Relaxed structures: F-43m GaP(100) on P-4m2 AlInAs2(001) [zincblende (100)]

10 cells of GaP(100) on 8 of AlInAs2(001), with [02-1] along [110]; the film is strained by −3.6% and −3.6% in the plane and +3.4% along its normal. The learned potential PET-MAD placed the film on the substrate, for up to three pairs of terminations. DFT then relaxed up to 6 Å on each side of the interface, with the rest of the substrate held and the rest of the film rigid, and the same atoms of each slab alone.

The strained slab of F-43m GaP(100) alone (70 Ga and 70 P atoms), relaxed in r2SCAN+rVV10:
140
Lattice="8.2796 8.2796 0 -8.2796 8.2796 0 0 0 30.72" pbc="T T F"
Ga -1.59 3.235 6.62
Ga 3.377 4.891 6.62
Ga -3.246 8.202 6.62
Ga 1.722 9.858 6.62
Ga 0.066 14.826 6.62
P 2.41 2.957 6.846
P -0.623 5.168 6.845
P -4.213 6.269 6.846
P 4.344 6.825 6.846
P 0.754 7.925 6.846
P -7.247 8.48 6.845
P 5.722 9.581 6.845
P -2.279 10.136 6.845
P 2.688 11.792 6.845
P -0.902 12.893 6.845
Ga 0.893 4.063 8.332
Ga -2.418 5.718 8.332
Ga -5.731 7.375 8.332
Ga 2.549 7.374 8.332
Ga -0.763 9.03 8.332
Ga 7.517 9.03 8.332
Ga -4.074 10.686 8.332
Ga 4.205 10.686 8.332
Ga 0.893 12.342 8.332
Ga -2.419 13.998 8.332
P 0.059 2.41 9.75
P -3.24 4.059 9.75
P 1.727 5.715 9.751
P -1.598 7.378 9.75
P 6.695 7.371 9.75
P -4.896 9.027 9.75
P 3.37 9.034 9.75
P 0.072 10.683 9.75
P -3.253 12.345 9.75
P 1.714 14.001 9.75
Ga 0.064 6.546 11.146
Ga 5.032 8.202 11.146
Ga -6.559 9.858 11.146
Ga -1.592 11.514 11.146
Ga 3.376 13.169 11.146
Ga -1.591 3.234 11.156
Ga 3.376 4.89 11.156
Ga -3.247 8.202 11.156
Ga 1.72 9.858 11.156
Ga 0.065 14.825 11.156
P 2.548 3.234 12.552
P -0.764 4.89 12.552
P -4.076 6.546 12.552
P 4.204 6.546 12.552
P -7.388 8.202 12.552
P 0.892 8.202 12.552
P -2.42 9.858 12.552
P 5.859 9.858 12.552
P 2.548 11.514 12.552
P -0.764 13.17 12.552
Ga 0.892 4.062 13.957
Ga -2.42 5.718 13.957
Ga -5.732 7.374 13.957
Ga 2.548 7.374 13.957
Ga -0.764 9.03 13.957
Ga 7.515 9.03 13.957
Ga -4.076 10.686 13.957
Ga 4.204 10.686 13.957
Ga 0.892 12.342 13.957
Ga -2.42 13.998 13.957
P 0.064 2.406 15.362
P -3.248 4.062 15.362
P 1.72 5.718 15.362
P -1.592 7.374 15.362
P 6.687 7.374 15.362
P -4.904 9.03 15.362
P 3.376 9.03 15.362
P 0.064 10.686 15.362
P -3.248 12.342 15.362
P 1.72 13.998 15.362
Ga -1.592 3.234 16.766
Ga 3.376 4.89 16.766
Ga 0.064 6.546 16.766
Ga -3.248 8.202 16.766
Ga 5.032 8.202 16.766
Ga -6.56 9.858 16.766
Ga 1.72 9.858 16.766
Ga -1.592 11.514 16.766
Ga 3.376 13.17 16.766
Ga 0.064 14.826 16.766
P 2.548 3.234 18.171
P -0.764 4.89 18.171
P -4.076 6.546 18.171
P 4.204 6.546 18.171
P -7.388 8.202 18.171
P 0.892 8.202 18.171
P -2.42 9.858 18.171
P 5.859 9.858 18.171
P 2.548 11.514 18.171
P -0.764 13.17 18.171
Ga 0.892 4.064 19.582
Ga -2.42 5.719 19.567
Ga -5.731 7.376 19.582
Ga 2.548 7.375 19.567
Ga -0.764 9.032 19.582
Ga 7.516 9.031 19.567
Ga -4.076 10.687 19.567
Ga 4.204 10.688 19.582
Ga 0.892 12.342 19.567
Ga -2.42 14 19.582
P 0.059 2.397 20.97
P -3.243 4.072 20.971
P 1.724 5.728 20.971
P -1.597 7.365 20.97
P 6.692 7.383 20.971
P -4.899 9.04 20.971
P 3.371 9.021 20.97
P 0.068 10.695 20.971
P -3.253 12.333 20.97
P 1.715 13.989 20.97
Ga -1.592 3.234 22.398
Ga 3.376 4.89 22.398
Ga 0.063 6.547 22.395
Ga -3.248 8.202 22.398
Ga 5.031 8.203 22.395
Ga -6.56 9.858 22.395
Ga 1.719 9.858 22.398
Ga -1.593 11.514 22.395
Ga 3.375 13.17 22.395
Ga 0.064 14.825 22.398
P 2.274 3.371 23.881
P -0.487 4.753 23.88
P 4.481 6.408 23.88
P -4.35 6.682 23.881
P -7.11 8.064 23.88
P 0.618 8.338 23.881
P -2.143 9.72 23.88
P 5.585 9.994 23.881
P 2.825 11.376 23.88
P -1.038 13.306 23.881
Ga -2.421 5.712 24.049
Ga 2.547 7.368 24.049
Ga 7.515 9.024 24.049
Ga -4.077 10.68 24.049
Ga 0.891 12.336 24.049

The interface (32 Al, 64 As, 70 Ga, 32 In and 70 P atoms), relaxed in r2SCAN+rVV10:
268
Lattice="8.2796 8.2796 0 -8.2796 8.2796 0 0 0 57.6" pbc="T T F"
In -0.003 0.006 7.197
In -4.143 4.146 7.197
In 4.137 4.146 7.197
In -0.003 8.286 7.197
As 0 2.473 7.397
As 0.002 5.818 7.397
As -4.14 6.612 7.397
As 4.139 6.612 7.397
As -4.138 9.958 7.397
As 4.142 9.958 7.397
As 0 10.752 7.397
As 0.002 14.098 7.397
Al -2.069 6.206 8.824
Al 2.068 6.207 8.826
Al -6.209 10.346 8.824
Al -2.072 10.347 8.826
Al 2.07 10.346 8.824
Al 6.207 10.347 8.826
Al -2.069 14.486 8.824
Al 2.068 14.487 8.826
As -2.086 4.137 10.199
As 2.087 4.136 10.198
As -6.225 8.277 10.199
As -2.053 8.275 10.198
As 2.054 8.277 10.199
As 6.227 8.275 10.198
As -2.085 12.417 10.199
As 2.087 12.415 10.198
In 0 0 11.796
In -4.14 4.14 11.796
In 0 4.14 11.796
In 4.14 4.14 11.796
In -4.14 8.28 11.796
In 0 8.28 11.796
In 4.14 8.28 11.796
In 0 12.419 11.796
As 0 2.07 13.397
As -4.14 6.21 13.397
As 0 6.21 13.397
As 4.14 6.21 13.397
As -4.14 10.35 13.397
As 0 10.35 13.397
As 4.14 10.35 13.397
As 0 14.489 13.397
Al -2.07 2.07 14.745
Al 2.07 2.07 14.745
Al -6.21 6.21 14.745
Al -2.07 6.21 14.745
Al 2.07 6.21 14.745
Al 6.21 6.21 14.745
Al -2.07 10.35 14.745
Al 2.07 10.349 14.745
As -2.07 4.14 16.093
As 2.07 4.14 16.093
As -6.21 8.28 16.093
As -2.07 8.28 16.093
As 2.07 8.28 16.093
As 6.21 8.28 16.093
As -2.07 12.419 16.093
As 2.07 12.419 16.093
In 0 0 17.694
In -4.14 4.14 17.694
In 0 4.14 17.694
In 4.14 4.14 17.694
In -4.14 8.28 17.694
In 0 8.28 17.694
In 4.14 8.28 17.694
In 0 12.419 17.694
As 0 2.07 19.295
As -4.14 6.21 19.295
As 0 6.21 19.295
As 4.14 6.21 19.295
As -4.14 10.35 19.295
As 0 10.35 19.295
As 4.14 10.35 19.295
As 0 14.489 19.295
Al -2.07 2.07 20.643
Al 2.07 2.07 20.643
Al -6.21 6.21 20.643
Al -2.07 6.21 20.643
Al 2.07 6.21 20.643
Al 6.21 6.21 20.643
Al -2.07 10.35 20.643
Al 2.07 10.349 20.643
As -2.07 4.14 21.991
As 2.07 4.14 21.991
As -6.21 8.28 21.991
As -2.07 8.28 21.991
As 2.07 8.28 21.991
As 6.21 8.28 21.991
As -2.07 12.419 21.991
As 2.07 12.419 21.991
In 0 0 23.592
In -4.14 4.14 23.592
In 0 4.14 23.592
In 4.14 4.14 23.592
In -4.14 8.28 23.592
In 0 8.28 23.592
In 4.14 8.28 23.592
In 0 12.419 23.592
As 0.022 6.215 25.03
As -0.103 10.401 25.089
As -0.048 1.981 25.189
As -4.064 6.21 25.225
As 4.137 10.329 25.232
As -0.026 14.503 25.247
As 4.08 6.244 25.287
As -4.208 10.347 25.26
Al 1.948 10.49 26.404
Al -1.894 6.196 26.486
Al 1.905 6.22 26.526
Al -2.068 2.095 26.641
Al -6.301 10.125 26.633
Al -2.085 10.468 26.558
Al -2.11 14.403 26.65
Al 2.113 14.437 26.575
As 1.237 8.409 27.65
As 1.24 4.068 27.656
As -1.307 4.154 27.834
As -1.46 8.329 27.76
As 2.473 12.37 27.898
As -6.189 8.085 28.091
As -2.397 12.456 28.079
As 5.7 8.326 28.201
In 0.068 12.184 28.661
In -3.792 7.914 29.278
In 3.191 8.633 29.491
P -3.384 5.414 30.126
In 0.633 4.043 30.213
P 6.833 9.079 30.175
P -4.052 10.261 30.387
P 1.944 6.532 30.567
P 0.137 10.57 30.661
Ga 2.199 2.421 31.579
Ga -1.58 4.587 31.551
Ga 5.028 9.411 31.741
Ga -0.211 16.082 31.721
Ga 2.229 10.64 31.78
Ga -4.427 5.795 32.038
Ga -0.894 12.041 32.069
Ga 0.626 7.504 32.185
Ga -3.203 9.378 32.213
Ga 3.295 5.975 32.304
P -2.235 2.772 33.101
P -7.175 9.195 33.098
P -0.513 14.133 33.056
P 2.773 12.445 33.231
P 2.807 4.026 33.339
P -0.626 5.931 33.294
P 4.539 7.623 33.278
P -3.877 7.552 33.416
P 1.307 9.252 33.462
P -2.136 10.856 33.574
Ga -0.574 1.821 34.51
Ga 1.097 5.017 34.644
Ga 6.177 6.702 34.643
Ga 1.135 13.361 34.613
Ga -5.629 8.382 34.685
Ga 4.466 11.698 34.668
Ga -2.176 6.751 34.784
Ga 2.901 8.32 34.82
Ga -0.413 10.005 34.828
Ga -3.85 11.726 34.858
P 6.968 8.414 36.026
P 0.282 3.374 36.069
P -3.01 5.057 36.12
P -6.338 6.694 36.097
P 1.957 6.655 36.107
P -4.693 9.991 36.124
P 3.659 10.06 36.13
P 0.343 11.747 36.119
P -2.965 13.406 36.136
P -1.329 8.382 36.167
Ga 1.972 2.583 37.513
Ga -1.34 4.239 37.513
Ga -4.652 5.895 37.513
Ga 3.628 5.895 37.513
Ga 0.316 7.551 37.513
Ga -2.996 9.207 37.513
Ga 5.284 9.206 37.513
Ga 1.972 10.862 37.513
Ga -1.34 12.518 37.513
Ga 0.316 15.83 37.513
P -2.168 2.583 38.918
P 2.8 4.239 38.918
P -0.512 5.895 38.918
P -3.824 7.551 38.918
P 4.456 7.551 38.918
P -7.136 9.207 38.918
P 1.144 9.207 38.918
P -2.168 10.862 38.918
P 2.8 12.518 38.918
P -0.512 14.174 38.918
Ga -0.512 1.755 40.322
Ga 1.144 5.067 40.322
Ga -2.168 6.723 40.322
Ga 6.112 6.723 40.322
Ga -5.48 8.379 40.322
Ga 2.8 8.379 40.322
Ga -0.512 10.034 40.322
Ga -3.824 11.69 40.322
Ga 4.456 11.69 40.322
Ga 1.144 13.346 40.322
P 0.316 3.411 41.727
P -2.996 5.067 41.727
P -6.308 6.723 41.727
P 1.972 6.723 41.727
P -1.34 8.379 41.727
P 6.94 8.379 41.727
P -4.652 10.034 41.727
P 3.628 10.034 41.727
P 0.316 11.69 41.727
P -2.996 13.346 41.727
Ga 1.972 2.583 43.132
Ga -1.34 4.239 43.132
Ga -4.652 5.895 43.132
Ga 3.628 5.895 43.132
Ga 0.316 7.551 43.132
Ga -2.996 9.207 43.132
Ga 5.284 9.206 43.132
Ga 1.972 10.862 43.132
Ga -1.34 12.518 43.132
Ga 0.316 15.83 43.132
P -2.169 2.583 44.543
P 2.798 4.239 44.543
P -0.512 5.894 44.515
P 4.456 7.549 44.515
P -3.825 7.55 44.543
P -7.136 9.205 44.515
P 1.143 9.206 44.543
P -2.168 10.861 44.515
P 2.8 12.517 44.515
P -0.513 14.174 44.543
Ga -0.493 1.744 45.931
Ga 1.12 5.075 45.932
Ga -2.149 6.712 45.931
Ga 6.087 6.731 45.932
Ga -5.504 8.387 45.932
Ga 2.819 8.368 45.931
Ga -0.536 10.043 45.932
Ga -3.804 11.68 45.931
Ga 4.431 11.699 45.932
Ga 1.163 13.335 45.931
P 0.319 3.406 47.355
P -2.998 5.066 47.351
P -6.304 6.718 47.355
P 1.97 6.722 47.351
P -1.337 8.374 47.355
P 6.937 8.378 47.351
P -4.654 10.034 47.351
P 3.631 10.03 47.355
P 0.314 11.69 47.351
P -2.993 13.342 47.355
Ga 2.16 2.954 48.709
Ga -1.53 3.86 48.694
Ga 3.438 5.516 48.694
Ga -4.464 6.266 48.709
Ga 0.504 7.922 48.709
Ga -3.186 8.828 48.694
Ga 5.472 9.578 48.709
Ga 1.782 10.484 48.694
Ga -1.152 12.89 48.709
Ga 0.126 15.452 48.694
P -2.17 2.59 50.417
P 2.798 4.246 50.417
P -3.826 7.558 50.417
P 1.142 9.214 50.417
P -0.514 14.181 50.417

The strained slab of F-43m GaP(100) alone (70 Ga and 70 P atoms), relaxed in r2SCAN+rVV10:
140
Lattice="8.2796 8.2796 0 -8.2796 8.2796 0 0 0 33.6" pbc="T T F"
P -3.028 5.072 6.705
P 1.94 6.729 6.705
P 6.908 8.384 6.705
P -4.684 10.04 6.705
P 0.284 11.696 6.705
Ga 2.324 2.389 8.419
Ga -1.762 4.431 8.418
Ga -4.3 5.7 8.419
Ga 3.206 6.087 8.418
Ga 0.668 7.356 8.419
Ga 5.636 9.012 8.419
Ga -3.418 9.399 8.418
Ga 1.55 11.055 8.418
Ga -0.988 12.324 8.419
Ga -0.106 16.023 8.419
P -2.205 2.582 9.771
P 2.763 4.239 9.771
P -0.547 5.894 9.771
P 4.421 7.55 9.771
P -3.861 7.55 9.771
P -7.171 9.206 9.771
P 1.107 9.206 9.771
P -2.203 10.862 9.771
P 2.765 12.518 9.771
P -0.549 14.174 9.771
Ga -0.541 1.768 11.189
Ga 1.101 5.054 11.191
Ga -2.197 6.736 11.189
Ga 6.069 6.71 11.191
Ga -5.522 8.365 11.191
Ga 2.771 8.392 11.189
Ga -0.555 10.021 11.191
Ga -3.853 11.704 11.189
Ga 4.413 11.677 11.191
Ga 1.115 13.36 11.189
P 0.278 3.411 12.596
P -3.033 5.068 12.583
P -6.345 6.723 12.596
P 1.935 6.724 12.583
P -1.378 8.379 12.596
P 6.902 8.38 12.584
P -4.689 10.036 12.583
P 3.59 10.035 12.596
P 0.278 11.692 12.583
P -3.034 13.347 12.596
Ga 1.934 2.584 13.99
Ga -1.378 4.24 13.99
Ga -4.689 5.896 13.99
Ga 3.59 5.896 13.99
Ga 0.278 7.551 13.99
Ga -3.034 9.207 13.99
Ga 5.246 9.207 13.99
Ga 1.934 10.863 13.99
Ga -1.378 12.519 13.99
Ga 0.278 15.831 13.99
P -2.205 2.584 15.395
P 2.762 4.24 15.395
P -0.55 5.896 15.395
P -3.861 7.551 15.395
P 4.418 7.551 15.395
P -7.173 9.207 15.395
P 1.106 9.207 15.395
P -2.206 10.863 15.395
P 2.762 12.519 15.395
P -0.55 14.175 15.395
Ga -0.55 1.756 16.799
Ga 1.106 5.068 16.799
Ga -2.205 6.723 16.799
Ga 6.074 6.723 16.799
Ga -5.517 8.379 16.799
Ga 2.762 8.379 16.799
Ga -0.55 10.035 16.799
Ga -3.861 11.691 16.799
Ga 4.418 11.691 16.799
Ga 1.106 13.347 16.799
P 0.278 3.412 18.204
P -3.034 5.068 18.204
P -6.345 6.723 18.204
P 1.934 6.723 18.204
P -1.378 8.379 18.204
P 6.902 8.379 18.204
P -4.689 10.035 18.204
P 3.59 10.035 18.204
P 0.278 11.691 18.204
P -3.034 13.347 18.204
Ga 1.934 2.584 19.609
Ga -1.378 4.24 19.609
Ga -4.689 5.896 19.609
Ga 3.59 5.896 19.609
Ga 0.278 7.551 19.609
Ga -3.034 9.207 19.609
Ga 5.246 9.207 19.609
Ga 1.934 10.863 19.609
Ga -1.378 12.519 19.609
Ga 0.278 15.831 19.609
P -2.207 2.583 21.02
P 2.761 4.239 21.02
P -0.55 5.894 20.992
P -3.863 7.551 21.02
P 4.418 7.55 20.992
P -7.173 9.206 20.992
P 1.105 9.207 21.02
P -2.206 10.862 20.992
P 2.762 12.518 20.992
P -0.551 14.175 21.02
Ga -0.53 1.745 22.408
Ga 1.082 5.076 22.409
Ga -2.186 6.713 22.408
Ga 6.05 6.732 22.409
Ga -5.542 8.388 22.409
Ga 2.782 8.368 22.408
Ga -0.574 10.044 22.409
Ga -3.842 11.68 22.408
Ga 4.394 11.7 22.409
Ga 1.126 13.336 22.408
P 0.282 3.407 23.832
P -3.036 5.067 23.828
P -6.342 6.719 23.832
P 1.932 6.723 23.828
P -1.374 8.375 23.832
P 6.9 8.379 23.828
P -4.692 10.035 23.828
P 3.594 10.031 23.832
P 0.276 11.691 23.828
P -3.03 13.343 23.832
Ga 2.122 2.955 25.186
Ga -1.568 3.861 25.171
Ga 3.4 5.517 25.171
Ga -4.501 6.267 25.186
Ga 0.467 7.923 25.186
Ga -3.224 8.829 25.171
Ga 5.434 9.579 25.186
Ga 1.744 10.485 25.171
Ga -1.189 12.891 25.186
Ga 0.088 15.453 25.171
P -2.208 2.591 26.893
P 2.76 4.247 26.893
P -3.864 7.559 26.893
P 1.104 9.214 26.893
P -0.552 14.182 26.893
